Relaxed surfaces of Ta5Si3 (I4/mcm)

Miller indices refer to the conventional cell with roughly a = 6.5 Å, c = 11.9 Å. A slab's termination, or an adsorbate's site, needn't be the most stable one. Unless it was free, the lattice is the bulk crystal's, which may come from another functional.

A (001) slab with Si10 beyond the crystal's formula (Si22Ta20), relaxed in r2SCAN:
42
Lattice="6.5283 0 0 0 6.5283 0 0 0 29.1296" pbc="T T F"
Si 2.387 0.877 7.742
Si 5.651 2.387 7.742
Si 0.877 4.141 7.742
Si 4.141 5.651 7.742
Si 0 0 8.693
Si 3.264 3.264 8.693
Ta 4.36 1.096 9.861
Ta 1.096 2.168 9.861
Ta 5.432 4.36 9.861
Ta 2.168 5.432 9.861
Ta 0 0 11.582
Si 2.423 0.841 11.608
Si 5.687 2.423 11.608
Ta 3.264 3.264 11.582
Si 0.841 4.105 11.608
Si 4.105 5.687 11.608
Ta 4.344 1.08 13.377
Ta 1.08 2.184 13.377
Ta 5.448 4.344 13.377
Ta 2.184 5.448 13.377
Si 0 0 14.565
Si 3.264 3.264 14.565
Ta 2.184 1.08 15.753
Ta 5.448 2.184 15.753
Ta 1.08 4.344 15.753
Ta 4.344 5.448 15.753
Ta 0 0 17.548
Si 4.105 0.841 17.521
Si 0.841 2.423 17.521
Ta 3.264 3.264 17.548
Si 5.687 4.105 17.521
Si 2.423 5.687 17.521
Ta 2.168 1.096 19.269
Ta 5.432 2.168 19.269
Ta 1.096 4.36 19.269
Ta 4.36 5.432 19.269
Si 0 0 20.437
Si 3.264 3.264 20.437
Si 4.141 0.877 21.388
Si 0.877 2.387 21.388
Si 5.651 4.141 21.388
Si 2.387 5.651 21.388

A (001) slab with Si2 beyond the crystal's formula (Si14Ta20), relaxed in r2SCAN:
34
Lattice="6.5283 0 0 0 6.5283 0 0 0 26.7553" pbc="T T F"
Si 0 0 7.681
Si 3.264 3.264 7.681
Ta 4.386 1.121 8.685
Ta 1.121 2.143 8.685
Ta 5.407 4.386 8.685
Ta 2.143 5.407 8.685
Si 2.431 0.833 10.394
Si 5.695 2.431 10.394
Si 0.833 4.098 10.394
Si 4.098 5.695 10.394
Ta 0 0 10.458
Ta 3.264 3.264 10.458
Ta 4.34 1.076 12.184
Ta 1.076 2.188 12.184
Ta 5.452 4.34 12.184
Ta 2.188 5.452 12.184
Si 0 0 13.378
Si 3.264 3.264 13.378
Ta 2.188 1.076 14.571
Ta 5.452 2.188 14.571
Ta 1.076 4.34 14.571
Ta 4.34 5.452 14.571
Ta 0 0 16.298
Ta 3.264 3.264 16.298
Si 4.098 0.833 16.361
Si 0.833 2.431 16.361
Si 5.695 4.098 16.361
Si 2.431 5.695 16.361
Ta 2.143 1.121 18.07
Ta 5.407 2.143 18.07
Ta 1.121 4.386 18.07
Ta 4.386 5.407 18.07
Si 0 0 19.074
Si 3.264 3.264 19.074

A (001) slab with Si10Ta2 beyond the crystal's formula (Si34Ta42), relaxed in r2SCAN:
76
Lattice="6.5283 0 0 0 13.0566 0 0 0 26.7553" pbc="T T F"
Si 4.124 0.872 7.338
Si 0.83 2.457 7.29
Si 5.667 4.149 7.272
Si 2.464 5.692 7.282
Si 4.065 7.365 7.282
Si 0.861 8.908 7.272
Si 5.699 10.6 7.29
Si 2.405 12.184 7.338
Ta 0 0 7.57
Ta 3.262 3.321 7.599
Ta 3.266 9.735 7.599
Si 0 6.528 7.719
Ta 2.193 1.079 9.2
Ta 5.476 2.219 9.234
Ta 1.083 4.363 9.221
Ta 5.446 8.694 9.221
Ta 1.052 10.838 9.234
Ta 4.335 11.977 9.2
Ta 4.349 5.465 9.257
Ta 2.179 7.592 9.257
Si 0 0 10.373
Si 3.262 3.269 10.373
Si 3.267 9.788 10.373
Si 0 6.528 10.528
Ta 4.341 1.076 11.581
Ta 1.076 2.196 11.584
Ta 5.447 4.337 11.59
Ta 2.205 5.444 11.594
Ta 4.323 7.612 11.594
Ta 1.081 8.72 11.59
Ta 5.453 10.861 11.584
Ta 2.187 11.981 11.581
Ta 0 0 13.378
Si 2.414 0.844 13.378
Si 5.679 2.413 13.378
Ta 3.264 3.261 13.378
Si 0.848 4.108 13.378
Si 4.111 5.68 13.378
Ta 0 6.528 13.378
Si 2.417 7.377 13.378
Si 5.68 8.948 13.378
Ta 3.264 9.796 13.378
Si 0.849 10.644 13.378
Si 4.114 12.213 13.378
Ta 4.341 1.076 15.174
Ta 1.076 2.196 15.171
Ta 5.447 4.337 15.166
Ta 2.205 5.444 15.162
Ta 4.323 7.612 15.162
Ta 1.081 8.72 15.166
Ta 5.453 10.861 15.171
Ta 2.187 11.981 15.174
Si 0 6.528 16.228
Si 0 0 16.382
Si 3.262 3.269 16.382
Si 3.267 9.788 16.382
Ta 5.476 2.219 17.521
Ta 1.083 4.363 17.534
Ta 4.349 5.465 17.498
Ta 2.179 7.592 17.498
Ta 5.446 8.694 17.534
Ta 1.052 10.838 17.521
Ta 2.193 1.079 17.555
Ta 4.335 11.977 17.555
Si 0 6.528 19.036
Ta 0 0 19.186
Ta 3.262 3.321 19.156
Ta 3.266 9.735 19.156
Si 4.124 0.872 19.418
Si 2.405 12.184 19.418
Si 0.83 2.457 19.465
Si 5.667 4.149 19.483
Si 2.464 5.692 19.473
Si 4.065 7.365 19.473
Si 0.861 8.908 19.483
Si 5.699 10.6 19.465

A (001) slab with Si4Ta2 beyond the crystal's formula (Si16Ta22), relaxed in r2SCAN:
38
Lattice="6.5283 0 0 0 6.5283 0 0 0 26.7553" pbc="T T F"
Si 4.119 0.855 7.342
Si 0.855 2.409 7.342
Si 5.674 4.119 7.342
Si 2.409 5.674 7.342
Ta 0 0 7.56
Ta 3.264 3.264 7.56
Ta 2.201 1.063 9.227
Ta 5.465 2.201 9.227
Ta 1.063 4.328 9.227
Ta 4.328 5.465 9.227
Si 0 0 10.382
Si 3.264 3.264 10.382
Ta 4.337 1.073 11.594
Ta 1.073 2.191 11.594
Ta 5.456 4.337 11.594
Ta 2.191 5.456 11.594
Ta 0 0 13.378
Si 2.415 0.849 13.378
Si 5.679 2.415 13.378
Ta 3.264 3.264 13.378
Si 0.849 4.114 13.378
Si 4.114 5.679 13.378
Ta 4.337 1.073 15.161
Ta 1.073 2.191 15.161
Ta 5.456 4.337 15.161
Ta 2.191 5.456 15.161
Si 0 0 16.373
Si 3.264 3.264 16.373
Ta 2.201 1.063 17.529
Ta 5.465 2.201 17.529
Ta 1.063 4.328 17.529
Ta 4.328 5.465 17.529
Ta 0 0 19.195
Ta 3.264 3.264 19.195
Si 4.119 0.855 19.413
Si 0.855 2.409 19.413
Si 5.674 4.119 19.413
Si 2.409 5.674 19.413

A (001) slab with SiTa3 beyond the crystal's formula (Si28Ta48), relaxed in r2SCAN:
76
Lattice="9.2324 0 0 0 9.2324 0 0 0 29.1296" pbc="T T F"
Ta 6.924 1.052 7.685
Ta 0.759 2.308 7.697
Ta 3.857 2.308 7.697
Ta 6.924 3.564 7.685
Si 4.655 4.646 8.644
Si 9.194 4.646 8.644
Si 4.655 9.202 8.644
Si 9.194 9.202 8.644
Ta 2.308 0.8 9.665
Ta 2.308 3.817 9.665
Ta 0.706 6.924 9.832
Ta 3.911 6.924 9.832
Ta 5.397 2.308 9.866
Ta 8.452 2.308 9.866
Ta 6.924 5.293 9.884
Ta 6.924 8.556 9.884
Si 2.308 5.732 11.524
Si 2.308 8.116 11.524
Si 1.139 2.308 11.583
Si 3.477 2.308 11.583
Ta 0.008 4.617 11.607
Ta 4.609 4.617 11.607
Si 5.74 6.924 11.572
Si 8.109 6.924 11.572
Ta 0.008 9.231 11.607
Ta 4.609 9.231 11.607
Si 6.924 1.115 11.658
Si 6.924 3.501 11.658
Ta 0.796 6.924 13.349
Ta 3.82 6.924 13.349
Ta 2.308 0.769 13.369
Ta 5.388 2.308 13.397
Ta 8.461 2.308 13.397
Ta 2.308 3.847 13.369
Ta 6.924 5.418 13.391
Ta 6.924 8.431 13.391
Si 0.009 0 14.565
Si 4.608 0 14.565
Si 0.009 4.616 14.565
Si 4.608 4.616 14.565
Ta 6.924 0.802 15.738
Ta 6.924 3.815 15.738
Ta 5.388 6.924 15.733
Ta 8.461 6.924 15.733
Ta 0.796 2.308 15.78
Ta 3.82 2.308 15.78
Ta 2.308 5.385 15.761
Ta 2.308 8.464 15.761
Ta 0.008 0.001 17.523
Ta 4.609 0.001 17.523
Ta 0.008 4.615 17.523
Ta 4.609 4.615 17.523
Si 6.924 5.731 17.472
Si 1.139 6.924 17.546
Si 3.477 6.924 17.546
Si 6.924 8.118 17.472
Si 2.308 1.116 17.605
Si 5.74 2.308 17.558
Si 8.109 2.308 17.558
Si 2.308 3.5 17.605
Ta 6.924 0.677 19.246
Ta 6.924 3.94 19.246
Ta 0.706 2.308 19.297
Ta 3.911 2.308 19.297
Ta 5.397 6.924 19.264
Ta 8.452 6.924 19.264
Ta 2.308 5.416 19.465
Ta 2.308 8.433 19.465
Si 4.655 0.03 20.486
Si 9.194 0.03 20.486
Si 4.655 4.586 20.486
Si 9.194 4.586 20.486
Ta 6.924 5.669 21.444
Ta 0.759 6.924 21.433
Ta 3.857 6.924 21.433
Ta 6.924 8.18 21.444
